Relaxed crystal structures

Ca7Sb3N2 (I4/mmm), relaxed in r2SCAN+rVV10:
{"group": "I4/mmm", "cell": {"a": 4.789, "c": 25.586}, "sites": [["Ca", "2a", 0, 0, 0], ["Ca", "4e", 0, 0, 0.1936], ["Ca", "8g", 0, 0.5, 0.0956], ["Sb", "2b", 0, 0, 0.5], ["Sb", "4e", 0, 0, 0.3185], ["N", "4e", 0, 0, 0.0952]]}

Ca3LaSb3 (P213), relaxed in r2SCAN+rVV10:
{"group": "P2_13", "cell": {"a": 9.532}, "sites": [["Ca", "4a", 0.0711, 0.0711, 0.0711], ["Ca", "4a", 0.5744, 0.5744, 0.5744], ["Ca", "4a", 0.8204, 0.8204, 0.8204], ["La", "4a", 0.3194, 0.3194, 0.3194], ["Sb", "12b", 0.0019, 0.7498, 0.1233]]}

Ca5Sb3 (P63/mcm), relaxed in PBEsol:
{"group": "P6_3/mcm", "cell": {"a": 8.97, "c": 6.838}, "sites": [["Ca", "4d", "1/3", "2/3", 0], ["Ca", "6g", 0.2524, 0, 0.25], ["Sb", "6g", 0.6106, 0, 0.25]]}

Ca2HgSb (Amm2), relaxed in r2SCAN+rVV10:
{"group": "Amm2", "cell": {"a": 4.534, "b": 4.434, "c": 11.455}, "sites": [["Ca", "2a", 0, 0, 0], ["Ca", "2b", 0.5, 0, 0.2702], ["Hg", "2a", 0, 0, 0.7302], ["Sb", "2b", 0.5, 0, 0.5508]]}

CaPtSb (Pnma), relaxed in r2SCAN+rVV10:
{"group": "Pnma", "cell": {"a": 7.313, "b": 4.584, "c": 7.881}, "sites": [["Ca", "4c", 0.0072, 0.25, 0.1981], ["Pt", "4c", 0.3033, 0.25, 0.9151], ["Sb", "4c", 0.1876, 0.25, 0.5905]]}

CaAgSb (P63/mmc), relaxed in r2SCAN+rVV10:
{"group": "P6_3/mmc", "cell": {"a": 4.696, "c": 7.936}, "sites": [["Ca", "2a", 0, 0, 0], ["Ag", "2c", "1/3", "2/3", 0.25], ["Sb", "2d", "1/3", "2/3", 0.75]]}

Ca5Sb3Cl (P63/mcm), relaxed in r2SCAN+rVV10:
{"group": "P6_3/mcm", "cell": {"a": 9.064, "c": 7.003}, "sites": [["Ca", "4d", "1/3", "2/3", 0], ["Ca", "6g", 0.2562, 0, 0.25], ["Sb", "6g", 0.6085, 0, 0.25], ["Cl", "2b", 0, 0, 0]]}
